Relaxed structures from a DFT study of interstitial H in amorphous In-Zn oxide (In:Zn = 1:1)

They can include metastable forms and reference structures, such as a clean host or a free molecule. Learned potentials proposed many of the starting structures, and made any amorphous part.

A periodic cell (HIn36O90Zn36, charge +1), relaxed in r2SCAN:
163
Lattice="12.6765 0 0 0 12.6765 0 0 0 12.6765" pbc="T T T"
O 11.895 4.947 0.042
O 11.517 9.216 0.15
Zn 12.504 10.966 0.079
O 12.633 1.523 0.17
Zn 1.836 1.73 0.481
O 8.636 5.062 0.577
In 1.11 5.362 0.845
Zn 7.046 10.269 0.805
O 0.879 7.5 0.921
O 5.631 6.616 1.007
In 4.346 4.943 1.16
Zn 10.419 5.072 1.348
Zn 7.603 6.472 1.389
O 3.484 9.823 1.449
O 9.645 0.39 1.639
Zn 11.603 0.924 1.667
O 8.883 9.683 1.747
O 1.885 3.274 1.796
Zn 2.434 8.219 1.761
Zn 11.909 8.157 1.786
O 12.22 11.677 1.848
In 4.038 11.882 1.824
O 2.344 0.426 1.88
O 4.956 1.195 1.867
O 7.537 2.419 1.945
O 10.944 3.179 1.891
O 6.185 11.33 2.13
O 10.479 6.83 2.206
Zn 6.821 0.594 2.28
O 3.31 6.494 2.478
In 10.28 11.127 2.499
Zn 9.417 2.214 2.605
Zn 3.419 2.321 2.673
Zn 5.178 7.388 2.691
O 0.394 5.467 2.774
O 4.791 3.895 2.955
Zn 1.016 12.404 2.993
In 0.176 3.352 3.094
O 7.455 7.01 3.241
In 9.226 8.28 3.341
O 11.219 9.291 3.308
Zn 6.772 3.457 3.402
O 12.445 1.331 3.529
O 1.709 8.537 3.607
Zn 11.408 6.201 3.828
O 5.042 8.791 3.91
Zn 3.236 9.677 3.93
In 1.872 6.351 4.127
In 6.365 10.523 4.08
O 3.95 11.542 4.075
O 6.775 0.091 4.253
O 8.602 2.678 4.352
O 11.253 4.223 4.402
Zn 0.18 9.552 4.351
O 10.168 12.068 4.372
O 3.341 1.878 4.55
O 8.264 9.744 4.618
O 0.809 11.427 4.646
Zn 4.544 4.643 4.781
In 4.902 0.675 4.935
O 1.214 4.204 4.978
H 12.018 4.336 5.001
O 6.498 4.596 4.952
O 9.821 6.985 4.985
In 7.873 6.173 5.178
O 0.024 6.709 5.205
In 11.874 0.319 5.324
O 3.704 6.282 5.45
In 8.11 1.047 5.594
In 9.949 3.505 5.849
In 9.549 10.837 5.929
In 4.762 8.216 5.987
O 2.997 9.463 6.005
In 2.451 11.577 6.045
In 2.098 2.727 6.056
O 5.963 10.091 6.107
Zn 11.137 7.767 6.247
O 12.556 9.128 6.246
O 1.082 0.909 6.253
O 10.189 1.514 6.287
O 6.317 2.004 6.385
O 6.739 7.403 6.415
Zn 0.333 5.32 6.557
O 3.907 3.619 6.694
O 8.622 4.814 6.733
Zn 1.606 8.345 6.826
Zn 7.662 9.073 6.801
O 4.352 12.593 6.835
Zn 6.818 3.923 6.87
O 11.065 11.868 7.034
O 8.096 12.107 6.953
O 9.594 9.116 7.132
O 11.443 4.317 7.156
O 1.688 6.308 7.499
Zn 12.232 10.449 7.547
In 3.68 5.537 7.654
In 6.057 11.394 7.684
In 4.765 1.964 7.838
O 1.318 11.398 7.815
O 4.468 7.556 8.024
O 1.32 3.063 8.095
O 5.843 5.039 8.135
Zn 9.931 5.54 8.125
O 11.401 7.012 8.106
In 9.834 0.57 8.229
In 1.032 0.768 8.362
In 6.521 7.105 8.57
O 8.468 2.122 8.653
O 6.736 9.51 8.666
O 1.7 8.68 8.797
O 3.077 1.36 8.924
In 12.087 3.385 8.928
Zn 0.528 7.111 8.911
O 8.581 6.802 8.957
O 11.713 1.277 9.099
In 10.126 8.334 9.133
Zn 3.606 8.671 9.325
O 11.79 9.952 9.394
O 5.988 12.25 9.564
O 5.515 2.397 9.721
O 3.501 4.894 9.746
Zn 7.152 1.204 9.839
O 10.58 4.584 9.797
In 1.244 10.474 9.803
O 8.976 12.371 9.945
Zn 9.241 3.164 10.044
O 3.462 10.58 9.969
In 2.401 3.153 10.147
Zn 10.458 11.068 10.248
In 5.669 4.427 10.264
O 1.297 12.57 10.332
O 9.129 9.6 10.402
In 3.532 12.656 10.421
In 7.225 10.626 10.462
O 6.238 6.481 10.573
O 7.772 4.242 10.73
O 0.418 3.19 10.752
O 0.719 6.695 10.781
Zn 12.378 0.808 11.04
Zn 11.611 5.808 11.023
Zn 2.737 6.341 10.984
In 8.421 6.212 11.095
O 10.307 7.228 11.103
O 3.741 7.968 11.202
O 3.149 1.89 11.697
O 11.181 12.068 11.726
O 9.75 2.38 11.834
O 7.154 1.312 11.903
Zn 0.399 8.297 11.871
O 1.347 10.031 11.872
Zn 5.73 7.705 11.982
O 5.891 9.664 11.969
In 3.716 9.965 12.029
In 9.206 0.309 12.143
O 8.231 11.149 12.274
O 4.309 12.138 12.31
Zn 11.545 3.071 12.385
O 2.809 5.083 12.444
In 9.517 8.976 12.399
In 5.116 1.608 12.456
O 5.553 3.73 12.465
O 7.888 7.699 12.549
In 7.773 3.26 12.647

A periodic cell (HIn36O90Zn36, charge +1), relaxed in HSE06:
163
Lattice="12.6765 0 0 0 12.6765 0 0 0 12.6765" pbc="T T T"
O 11.901 4.946 0.051
O 11.506 9.203 0.137
Zn 12.494 10.957 0.066
O 12.631 1.53 0.174
Zn 1.832 1.74 0.498
O 8.622 5.041 0.604
Zn 7.058 10.299 0.795
In 1.102 5.369 0.863
O 0.879 7.498 0.929
O 5.631 6.624 1.014
In 4.358 4.955 1.154
Zn 10.411 5.076 1.353
Zn 7.602 6.474 1.391
O 3.49 9.832 1.413
O 9.665 0.377 1.633
Zn 11.616 0.899 1.667
O 8.911 9.679 1.727
O 4.95 1.193 1.827
O 1.878 3.268 1.813
Zn 2.431 8.236 1.765
Zn 11.896 8.15 1.775
O 12.236 11.658 1.846
In 4.043 11.88 1.808
O 2.359 0.42 1.884
O 7.54 2.417 1.945
O 10.947 3.181 1.908
O 6.189 11.328 2.14
O 10.485 6.822 2.228
Zn 6.795 0.605 2.293
O 3.315 6.505 2.489
In 10.301 11.113 2.488
Zn 9.415 2.196 2.606
Zn 3.433 2.32 2.676
Zn 5.161 7.392 2.697
O 0.41 5.458 2.788
O 4.799 3.912 2.936
Zn 1.022 12.404 2.996
In 0.175 3.347 3.098
O 7.487 7.015 3.246
In 9.235 8.29 3.343
O 11.226 9.282 3.302
Zn 6.78 3.466 3.401
O 12.449 1.329 3.535
O 1.726 8.548 3.614
Zn 11.409 6.196 3.854
O 5.05 8.793 3.926
Zn 3.248 9.686 3.958
In 1.874 6.368 4.118
In 6.364 10.529 4.083
O 3.971 11.542 4.052
O 6.754 0.112 4.268
O 8.596 2.675 4.362
O 11.257 4.223 4.415
Zn 0.183 9.559 4.35
O 10.23 12.024 4.359
O 3.376 1.905 4.561
O 8.267 9.768 4.596
O 0.843 11.425 4.654
Zn 4.548 4.657 4.767
In 4.877 0.644 4.947
O 6.5 4.618 4.945
O 1.19 4.171 4.987
H 12.037 4.309 4.995
O 9.819 7.005 4.992
In 7.881 6.186 5.178
O 0.05 6.712 5.206
In 11.881 0.311 5.321
O 3.692 6.281 5.449
In 8.066 1.083 5.622
In 9.958 3.499 5.85
In 9.534 10.862 5.916
In 4.77 8.216 5.993
O 3.011 9.469 6.021
In 2.1 2.716 6.054
O 5.968 10.097 6.106
In 2.435 11.561 6.083
O 12.56 9.135 6.245
O 1.087 0.901 6.254
O 10.17 1.509 6.27
Zn 11.137 7.784 6.253
O 6.297 2.016 6.413
O 6.742 7.405 6.414
Zn 0.345 5.312 6.548
O 3.885 3.611 6.73
O 8.631 4.812 6.711
Zn 1.605 8.342 6.823
Zn 7.666 9.072 6.812
O 4.338 12.578 6.838
Zn 6.809 3.943 6.863
O 8.089 12.117 6.926
O 11.056 11.879 7.022
O 9.594 9.152 7.131
O 11.447 4.311 7.158
O 1.689 6.296 7.515
Zn 12.205 10.45 7.547
In 3.675 5.533 7.663
In 6.072 11.386 7.677
In 4.745 1.957 7.849
O 1.296 11.404 7.828
O 4.466 7.553 8.014
O 1.317 3.035 8.088
O 5.831 5.049 8.137
Zn 9.937 5.537 8.124
O 11.385 7.026 8.108
In 9.843 0.581 8.219
In 1.021 0.77 8.357
In 6.512 7.101 8.564
O 8.489 2.122 8.662
O 6.74 9.495 8.662
O 1.696 8.686 8.789
O 3.071 1.339 8.941
In 12.095 3.381 8.921
O 8.571 6.806 8.947
Zn 0.52 7.119 8.908
O 11.715 1.287 9.076
In 10.106 8.335 9.129
Zn 3.595 8.674 9.319
O 11.785 9.941 9.393
O 6.064 12.224 9.537
O 5.518 2.405 9.703
Zn 7.158 1.203 9.828
O 10.594 4.57 9.788
O 3.498 4.875 9.756
In 1.229 10.464 9.797
O 9.024 12.379 9.932
O 3.444 10.597 9.977
In 2.397 3.139 10.126
Zn 9.244 3.167 10.063
In 5.674 4.423 10.256
Zn 10.466 11.065 10.259
O 1.26 12.562 10.324
O 9.131 9.594 10.412
In 7.234 10.618 10.452
In 3.428 12.66 10.472
O 6.236 6.475 10.56
O 0.43 3.165 10.73
O 7.772 4.251 10.742
O 0.712 6.693 10.776
Zn 12.364 0.838 11.034
Zn 11.606 5.799 11.027
Zn 2.732 6.332 10.993
In 8.407 6.215 11.077
O 10.287 7.21 11.09
O 3.743 7.969 11.189
O 3.143 1.894 11.695
O 11.185 12.08 11.73
O 7.147 1.328 11.896
O 9.738 2.375 11.852
Zn 0.408 8.293 11.877
O 1.339 10.027 11.852
Zn 5.737 7.702 11.976
O 5.905 9.663 11.957
In 3.739 9.961 12.009
In 9.212 0.31 12.134
O 8.223 11.173 12.249
O 4.3 12.14 12.297
In 5.116 1.612 12.431
Zn 11.518 3.068 12.443
In 9.517 8.949 12.391
O 5.544 3.732 12.454
O 2.804 5.114 12.485
O 7.896 7.682 12.537
In 7.759 3.26 12.651

A periodic cell (HIn36O90Zn36, charge +1), relaxed in r2SCAN:
163
Lattice="12.6765 0 0 0 12.6765 0 0 0 12.6765" pbc="T T T"
O 12.6 1.642 0.028
In 7.748 3.197 0.111
O 11.856 5.072 0.13
Zn 12.565 10.912 0.086
O 11.555 9.162 0.179
Zn 1.785 1.801 0.498
H 11.311 5.666 0.692
Zn 7.068 10.292 0.807
In 1.214 5.3 0.937
O 0.912 7.432 0.878
O 5.658 6.692 0.954
In 4.426 4.99 1.077
Zn 7.606 6.433 1.433
O 3.498 9.813 1.392
O 9.785 0.271 1.577
Zn 11.724 0.926 1.626
O 8.159 4.608 1.707
Zn 2.428 8.236 1.713
O 8.909 9.657 1.694
O 2.277 0.444 1.827
O 4.865 1.182 1.797
O 1.781 3.299 1.848
Zn 11.939 8.027 1.775
O 12.321 11.679 1.833
In 3.953 11.885 1.794
O 7.541 2.09 1.923
O 10.911 3.003 1.875
O 6.109 11.264 2.133
O 10.466 6.689 2.166
Zn 6.673 0.475 2.299
Zn 9.984 4.704 2.361
O 3.355 6.506 2.443
In 10.384 11.073 2.451
Zn 9.395 1.889 2.627
Zn 3.426 2.383 2.636
Zn 5.196 7.485 2.621
O 4.868 3.908 2.809
O 0.437 5.539 2.82
Zn 1.052 12.441 3.05
Zn 6.999 3.57 3.171
O 11.261 9.221 3.24
In 0.096 3.445 3.289
O 7.433 7.128 3.259
In 9.244 8.286 3.306
O 1.724 8.564 3.55
O 12.461 1.368 3.557
Zn 11.506 6.3 3.922
O 5.022 8.829 3.894
Zn 3.226 9.712 3.921
O 10.96 4.415 4.091
In 1.946 6.384 4.116
In 6.393 10.51 4.09
O 3.843 11.596 4.075
O 6.729 0.039 4.299
O 8.629 2.603 4.288
Zn 0.194 9.571 4.311
O 10.26 12.021 4.331
O 3.378 1.959 4.513
Zn 4.679 4.837 4.489
O 8.302 9.767 4.609
O 0.798 11.435 4.66
O 6.564 4.587 4.836
In 4.88 0.708 4.956
O 1.264 4.192 4.976
O 9.846 7.065 4.977
In 7.907 6.184 5.139
O 0.166 6.82 5.238
In 11.89 0.34 5.333
O 3.769 6.253 5.399
In 8.07 1.091 5.612
In 10.047 3.535 5.684
In 9.57 10.884 5.919
In 4.761 8.222 5.963
O 2.973 9.432 5.977
In 2.455 11.566 6.048
In 2.149 2.727 6.074
O 5.965 10.08 6.102
O 12.514 9.198 6.204
O 1.123 0.907 6.251
O 10.19 1.552 6.279
Zn 11.11 7.85 6.253
O 6.303 2.003 6.418
Zn 0.312 5.259 6.412
O 6.753 7.413 6.361
O 8.651 4.78 6.629
Zn 1.535 8.282 6.718
Zn 6.805 3.929 6.771
Zn 7.701 9.069 6.762
O 4.355 12.585 6.848
O 3.894 3.528 6.869
O 8.115 12.132 6.943
O 11.453 4.302 7.087
O 9.619 9.172 7.139
O 11.077 11.924 7.054
O 1.71 6.205 7.439
Zn 12.24 10.493 7.532
In 3.715 5.49 7.635
In 6.079 11.388 7.665
O 1.328 11.405 7.823
In 4.782 1.914 7.926
Zn 9.956 5.524 7.996
O 11.441 6.994 8.038
O 4.473 7.528 7.976
O 1.29 2.99 8.141
O 5.912 5.025 8.117
In 9.841 0.614 8.23
In 1.031 0.771 8.366
In 6.533 7.118 8.496
O 6.762 9.478 8.638
O 8.457 2.127 8.718
O 1.701 8.656 8.694
O 8.631 6.837 8.814
Zn 0.588 7.036 8.828
In 12.06 3.418 8.896
O 3.065 1.339 8.985
In 10.223 8.333 9.106
O 11.72 1.325 9.172
Zn 3.589 8.649 9.26
O 11.795 9.943 9.373
O 6.075 12.212 9.539
O 10.493 4.588 9.731
O 5.541 2.393 9.795
O 3.571 4.903 9.753
In 1.248 10.411 9.772
Zn 7.166 1.168 9.862
O 3.46 10.566 9.949
O 9.052 12.348 9.94
Zn 9.206 3.165 10.109
In 2.352 3.237 10.155
In 5.737 4.431 10.262
Zn 10.462 11.024 10.265
O 1.214 12.52 10.337
O 9.148 9.511 10.434
In 7.261 10.587 10.431
O 6.334 6.489 10.495
In 3.375 12.645 10.49
O 0.395 3.772 10.709
O 0.788 6.734 10.717
Zn 11.803 5.654 10.881
In 8.549 6.26 10.864
Zn 12.278 0.72 11.042
O 7.859 4.312 10.982
Zn 2.748 6.332 10.96
O 10.475 7.16 11.012
O 3.796 7.944 11.136
O 3.078 1.925 11.699
Zn 0.392 8.255 11.845
O 1.367 9.981 11.841
O 11.17 11.982 11.78
O 7.147 1.29 11.886
O 9.686 2.39 11.9
Zn 5.766 7.661 11.903
O 5.966 9.595 11.964
In 3.782 9.926 11.982
In 9.192 0.283 12.148
O 8.208 11.147 12.242
O 4.294 12.114 12.282
In 5.097 1.603 12.386
O 5.577 3.72 12.439
O 2.837 5.064 12.424
In 9.575 8.872 12.405
Zn 11.361 3.139 12.588
O 8.089 7.431 12.55

A periodic cell (HIn36O90Zn36, charge +1), relaxed in HSE06:
163
Lattice="12.6765 0 0 0 12.6765 0 0 0 12.6765" pbc="T T T"
O 12.594 1.648 0.024
In 7.729 3.197 0.112
O 11.881 5.057 0.14
Zn 12.55 10.9 0.077
O 11.565 9.135 0.168
Zn 1.779 1.805 0.502
H 11.342 5.652 0.697
Zn 7.087 10.304 0.798
O 0.924 7.42 0.889
In 1.227 5.297 0.968
O 5.654 6.7 0.964
In 4.442 4.996 1.072
Zn 7.595 6.425 1.449
O 3.505 9.819 1.36
O 9.789 0.264 1.576
Zn 11.724 0.911 1.621
O 8.161 4.599 1.702
Zn 2.425 8.255 1.719
O 8.944 9.648 1.651
O 2.287 0.438 1.822
O 4.86 1.176 1.773
Zn 11.948 8.02 1.773
O 12.324 11.668 1.829
In 3.956 11.882 1.78
O 7.538 2.087 1.921
O 10.909 3.002 1.901
O 1.772 3.295 1.858
O 6.113 11.251 2.146
O 10.485 6.683 2.173
Zn 6.656 0.478 2.307
Zn 9.988 4.711 2.366
In 10.393 11.068 2.439
O 3.357 6.517 2.458
Zn 9.386 1.884 2.627
Zn 3.432 2.38 2.645
Zn 5.157 7.509 2.614
O 4.865 3.921 2.795
O 0.453 5.531 2.84
Zn 1.052 12.444 3.045
Zn 7.013 3.576 3.174
O 11.267 9.219 3.228
In 0.094 3.441 3.302
O 7.477 7.138 3.266
In 9.264 8.296 3.299
O 12.463 1.368 3.562
O 1.737 8.579 3.557
Zn 11.507 6.29 3.947
O 5.036 8.837 3.909
Zn 3.238 9.722 3.949
O 10.959 4.407 4.105
In 1.949 6.409 4.112
In 6.414 10.509 4.092
O 3.825 11.608 4.062
O 6.711 0.046 4.31
O 8.62 2.598 4.299
Zn 0.191 9.579 4.312
O 10.303 11.988 4.321
O 3.409 1.971 4.527
Zn 4.687 4.86 4.47
O 8.324 9.793 4.572
O 0.814 11.436 4.661
O 6.571 4.621 4.827
In 4.857 0.672 4.958
O 1.252 4.158 4.985
O 9.852 7.085 4.979
In 7.919 6.206 5.143
O 0.192 6.821 5.242
In 11.895 0.331 5.325
O 3.763 6.263 5.394
In 8.04 1.112 5.626
In 10.046 3.532 5.692
In 9.559 10.901 5.905
In 4.774 8.228 5.969
O 2.989 9.442 5.992
In 2.152 2.71 6.069
O 5.984 10.085 6.101
In 2.436 11.56 6.066
O 1.131 0.893 6.249
O 12.513 9.204 6.204
O 10.179 1.551 6.266
Zn 11.103 7.869 6.269
O 6.291 2.015 6.432
Zn 0.328 5.249 6.406
O 6.762 7.421 6.369
O 8.658 4.789 6.614
Zn 1.535 8.291 6.716
Zn 6.797 3.947 6.757
Zn 7.703 9.073 6.807
O 4.351 12.574 6.847
O 3.864 3.523 6.903
O 8.109 12.137 6.914
O 11.069 11.933 7.037
O 11.454 4.303 7.087
O 9.618 9.204 7.147
O 1.713 6.197 7.456
Zn 12.213 10.493 7.538
In 3.708 5.489 7.64
In 6.093 11.389 7.656
O 1.309 11.405 7.828
In 4.764 1.908 7.92
Zn 9.963 5.525 8.003
O 4.474 7.528 7.968
O 1.287 2.959 8.124
O 5.898 5.033 8.112
O 11.421 7.015 8.051
In 9.852 0.621 8.222
In 1.025 0.767 8.36
In 6.521 7.103 8.494
O 6.768 9.475 8.646
O 8.479 2.12 8.725
O 1.695 8.666 8.689
O 8.619 6.845 8.818
Zn 0.579 7.049 8.825
In 12.071 3.415 8.881
O 3.062 1.319 8.992
In 10.201 8.34 9.119
O 11.725 1.333 9.156
Zn 3.577 8.65 9.257
O 11.782 9.935 9.376
O 6.12 12.196 9.514
O 10.507 4.57 9.725
O 5.542 2.402 9.761
O 3.57 4.887 9.758
In 1.238 10.409 9.767
Zn 7.164 1.172 9.853
O 9.09 12.355 9.925
O 3.443 10.58 9.957
In 2.357 3.218 10.118
Zn 9.21 3.163 10.124
In 5.733 4.42 10.252
Zn 10.455 11.014 10.292
O 1.19 12.517 10.327
In 7.26 10.583 10.434
O 6.325 6.474 10.484
O 9.147 9.501 10.485
In 3.316 12.648 10.519
O 0.425 3.776 10.665
O 0.783 6.731 10.71
Zn 11.809 5.636 10.887
In 8.528 6.245 10.851
Zn 12.261 0.727 11.036
O 7.852 4.308 10.984
Zn 2.741 6.318 10.966
O 10.451 7.131 11.006
O 3.79 7.946 11.127
O 3.076 1.932 11.689
O 1.359 9.985 11.823
O 11.164 11.991 11.791
O 7.126 1.327 11.873
O 9.671 2.389 11.92
Zn 5.758 7.65 11.896
Zn 0.426 8.248 11.853
O 5.975 9.582 11.956
In 3.806 9.929 11.964
In 9.189 0.295 12.142
O 8.13 11.236 12.219
O 4.283 12.118 12.269
In 5.089 1.607 12.377
O 5.566 3.724 12.428
In 9.609 8.775 12.409
O 2.844 5.095 12.463
O 8.096 7.387 12.548
Zn 11.34 3.13 12.628

A periodic cell (HIn36O90Zn36, charge -1), relaxed in r2SCAN:
163
Lattice="12.6765 0 0 0 12.6765 0 0 0 12.6765" pbc="T T T"
O 12.634 1.509 0.09
O 11.9 4.966 0.1
Zn 12.53 10.947 0.104
O 11.538 9.2 0.174
Zn 1.797 1.792 0.536
O 8.67 5.051 0.568
Zn 7.059 10.275 0.816
In 1.137 5.312 0.914
O 0.909 7.472 0.887
O 5.636 6.674 0.993
In 4.388 4.979 1.08
Zn 10.435 5.047 1.434
Zn 7.617 6.477 1.37
O 3.445 9.861 1.433
O 9.649 0.375 1.638
Zn 11.623 0.998 1.662
Zn 2.43 8.233 1.746
O 8.901 9.698 1.745
O 4.944 1.226 1.815
O 10.954 3.074 1.797
Zn 11.963 8.098 1.797
O 12.244 11.733 1.837
In 4.025 11.918 1.829
O 2.332 0.449 1.882
O 7.55 2.407 1.919
O 1.791 3.284 1.873
O 6.177 11.355 2.116
O 10.544 6.831 2.229
Zn 6.794 0.61 2.271
O 3.23 6.471 2.414
In 10.314 11.148 2.484
Zn 9.429 2.214 2.619
Zn 3.414 2.39 2.688
Zn 5.114 7.343 2.738
O 4.821 3.915 2.846
O 0.388 5.518 2.813
Zn 1.018 12.447 3.02
O 7.731 6.944 3.202
In 0.078 3.436 3.286
O 11.26 9.322 3.278
Zn 6.781 3.386 3.398
In 9.321 8.291 3.354
O 12.44 1.351 3.562
O 1.71 8.558 3.586
O 5.018 8.913 3.844
Zn 11.376 6.146 3.932
Zn 3.219 9.723 3.916
H 5.632 6.518 4.031
In 1.854 6.356 4.126
In 6.39 10.544 4.071
O 3.897 11.6 4.096
O 11.032 4.272 4.189
O 6.761 0.088 4.261
O 8.578 2.589 4.341
Zn 4.765 5.148 4.384
Zn 0.19 9.562 4.353
O 10.205 12.047 4.381
O 3.376 1.897 4.546
O 8.285 9.746 4.624
O 0.805 11.433 4.651
In 4.909 0.693 4.997
O 1.288 4.187 4.986
O 6.541 4.472 4.96
In 7.907 6.11 5.137
O 9.839 7.039 5.065
O 0.062 6.755 5.237
In 11.887 0.333 5.34
O 3.604 6.282 5.504
In 8.109 1.041 5.63
In 10.033 3.526 5.745
In 4.767 8.184 5.916
In 9.576 10.838 5.939
O 2.986 9.432 5.995
In 2.17 2.721 6.081
O 5.982 10.057 6.095
In 2.452 11.558 6.052
O 12.56 9.147 6.245
O 1.123 0.896 6.254
O 10.208 1.53 6.298
Zn 11.166 7.771 6.281
Zn 0.278 5.209 6.413
O 6.753 7.363 6.373
O 6.306 1.923 6.462
O 8.635 4.758 6.701
Zn 7.691 9.021 6.725
Zn 1.593 8.252 6.778
Zn 6.796 3.873 6.856
O 4.354 12.538 6.873
O 3.871 3.467 6.991
O 8.119 12.086 6.954
O 11.088 11.886 7.057
O 11.426 4.301 7.171
O 9.592 9.148 7.168
O 1.64 6.189 7.489
In 3.669 5.48 7.629
Zn 12.236 10.447 7.552
In 6.082 11.337 7.68
O 1.321 11.386 7.827
In 4.782 1.838 7.965
O 4.471 7.527 7.982
O 1.283 2.978 8.131
O 5.865 5.018 8.131
Zn 9.922 5.513 8.084
O 11.393 7 8.114
In 9.848 0.587 8.231
In 1.013 0.757 8.365
In 6.524 7.093 8.539
O 8.444 2.102 8.66
O 6.735 9.453 8.667
O 1.705 8.625 8.753
In 12.083 3.414 8.945
O 8.587 6.783 8.942
Zn 0.536 7.025 8.874
O 3.045 1.295 9.005
In 10.127 8.308 9.142
O 11.707 1.295 9.15
Zn 3.607 8.634 9.293
O 11.788 9.928 9.393
O 6.081 12.207 9.538
O 5.509 2.34 9.845
O 10.55 4.598 9.807
O 3.516 4.897 9.759
In 1.239 10.401 9.783
Zn 7.187 1.158 9.868
O 9.029 12.373 9.948
Zn 9.243 3.155 10.024
O 3.447 10.563 9.977
In 2.383 3.17 10.143
In 5.678 4.42 10.241
Zn 10.455 11.042 10.245
O 1.201 12.503 10.339
O 9.133 9.575 10.416
In 7.225 10.579 10.46
In 3.351 12.635 10.54
O 6.258 6.475 10.553
O 7.778 4.231 10.718
O 0.421 3.403 10.766
O 0.718 6.7 10.76
Zn 12.285 0.733 11.039
Zn 2.711 6.324 10.988
Zn 11.642 5.771 11.053
In 8.452 6.192 11.077
O 10.335 7.215 11.106
O 3.744 7.948 11.178
O 3.098 1.906 11.731
O 9.764 2.359 11.801
O 11.149 11.992 11.769
O 7.174 1.294 11.923
Zn 0.383 8.273 11.865
O 1.347 10.007 11.864
Zn 5.751 7.697 11.957
O 5.893 9.652 11.98
In 3.724 9.935 12.025
In 9.207 0.294 12.161
O 8.215 11.143 12.257
O 4.302 12.129 12.314
In 5.115 1.63 12.392
Zn 11.556 3.092 12.377
O 5.581 3.746 12.428
O 2.798 5.045 12.434
In 9.542 8.955 12.417
O 7.908 7.688 12.52
In 7.803 3.253 12.635

A periodic cell (HIn36O90Zn36, charge -1), relaxed in HSE06:
163
Lattice="12.6765 0 0 0 12.6765 0 0 0 12.6765" pbc="T T T"
O 12.632 1.514 0.082
O 11.904 4.959 0.105
Zn 12.515 10.932 0.094
O 11.533 9.177 0.16
Zn 1.794 1.793 0.542
O 8.653 5.022 0.603
Zn 7.066 10.305 0.807
In 1.128 5.308 0.928
O 0.916 7.464 0.897
O 5.637 6.68 1.003
In 4.399 4.993 1.082
Zn 10.428 5.04 1.438
Zn 7.617 6.47 1.376
O 3.446 9.866 1.401
O 9.665 0.361 1.628
Zn 11.63 0.985 1.658
O 8.927 9.697 1.716
O 4.929 1.22 1.794
O 10.956 3.067 1.817
Zn 11.959 8.087 1.788
Zn 2.432 8.237 1.758
O 12.249 11.719 1.832
In 4.017 11.912 1.817
O 2.333 0.435 1.875
O 7.544 2.396 1.921
O 1.786 3.276 1.882
O 6.168 11.346 2.132
O 10.55 6.82 2.241
Zn 6.763 0.612 2.284
O 3.246 6.483 2.443
In 10.328 11.138 2.474
Zn 9.421 2.188 2.616
Zn 3.422 2.401 2.697
O 4.831 3.933 2.833
O 0.407 5.507 2.825
Zn 5.113 7.355 2.75
Zn 1.016 12.445 3.019
O 7.751 6.955 3.207
In 0.079 3.431 3.296
In 9.332 8.297 3.348
O 11.265 9.312 3.266
Zn 6.792 3.398 3.398
O 12.443 1.349 3.569
O 1.721 8.565 3.597
Zn 11.377 6.138 3.946
O 5.024 8.933 3.858
Zn 3.225 9.73 3.943
In 1.858 6.365 4.125
H 5.651 6.557 4.066
In 6.408 10.541 4.077
O 3.863 11.616 4.093
O 11.047 4.262 4.209
O 6.738 0.095 4.277
O 8.574 2.582 4.347
Zn 4.775 5.167 4.376
Zn 0.187 9.565 4.352
O 10.251 12.012 4.369
O 3.409 1.92 4.559
O 8.3 9.767 4.597
O 0.814 11.432 4.657
In 4.885 0.662 5.003
O 1.288 4.165 4.991
O 6.558 4.5 4.952
In 7.915 6.133 5.138
O 9.841 7.057 5.064
O 0.078 6.752 5.237
In 11.89 0.324 5.334
O 3.599 6.287 5.508
In 8.073 1.069 5.649
In 10.038 3.519 5.748
In 4.779 8.183 5.916
In 9.561 10.858 5.928
O 3.005 9.44 6.01
In 2.171 2.71 6.077
O 5.996 10.065 6.095
In 2.437 11.549 6.064
O 12.565 9.149 6.246
O 1.131 0.887 6.252
O 10.193 1.525 6.284
Zn 11.174 7.777 6.283
Zn 0.29 5.2 6.407
O 6.761 7.371 6.381
O 6.289 1.938 6.473
O 8.648 4.764 6.683
Zn 6.794 3.894 6.844
Zn 1.599 8.26 6.777
Zn 7.691 9.029 6.766
O 8.109 12.097 6.927
O 4.351 12.533 6.877
O 3.843 3.467 7.016
O 11.078 11.895 7.043
O 11.433 4.292 7.173
O 9.592 9.181 7.171
O 1.641 6.183 7.503
In 3.661 5.482 7.633
Zn 12.215 10.45 7.551
In 6.093 11.341 7.672
O 1.308 11.389 7.829
In 4.765 1.842 7.961
O 4.473 7.526 7.974
O 1.282 2.95 8.121
O 5.853 5.022 8.131
Zn 9.928 5.509 8.086
O 11.376 7.013 8.119
In 9.86 0.599 8.222
In 1.014 0.754 8.358
In 6.513 7.078 8.534
O 8.465 2.1 8.668
O 1.701 8.633 8.75
O 6.741 9.453 8.666
In 12.093 3.407 8.938
O 8.575 6.79 8.936
Zn 0.528 7.037 8.87
O 3.046 1.279 9.015
O 11.715 1.301 9.133
In 10.109 8.311 9.14
Zn 3.599 8.634 9.291
O 11.784 9.922 9.39
O 6.127 12.189 9.518
O 5.515 2.349 9.814
O 10.563 4.579 9.797
O 3.514 4.879 9.767
In 1.232 10.4 9.775
Zn 7.189 1.159 9.86
O 9.068 12.381 9.931
Zn 9.243 3.156 10.045
O 3.433 10.577 9.986
In 2.385 3.154 10.117
In 5.678 4.412 10.235
Zn 10.455 11.034 10.255
O 1.184 12.499 10.326
O 9.133 9.565 10.438
O 6.251 6.467 10.542
In 7.226 10.571 10.455
In 3.3 12.638 10.567
O 0.44 3.405 10.741
O 7.776 4.24 10.732
O 0.712 6.697 10.753
Zn 12.276 0.737 11.03
Zn 2.706 6.313 10.996
Zn 11.641 5.759 11.053
In 8.434 6.194 11.058
O 10.314 7.191 11.093
O 3.742 7.95 11.171
O 3.1 1.91 11.723
O 9.75 2.352 11.818
O 1.338 10.007 11.843
O 11.146 11.997 11.771
O 7.159 1.315 11.915
Zn 0.405 8.267 11.872
Zn 5.752 7.69 11.956
O 5.902 9.647 11.97
In 3.741 9.934 12.009
In 9.208 0.297 12.152
O 8.182 11.186 12.232
O 4.293 12.132 12.303
In 5.109 1.634 12.386
Zn 11.538 3.086 12.411
O 5.569 3.746 12.42
In 9.55 8.909 12.412
O 2.799 5.081 12.476
O 7.915 7.662 12.512
In 7.785 3.251 12.641
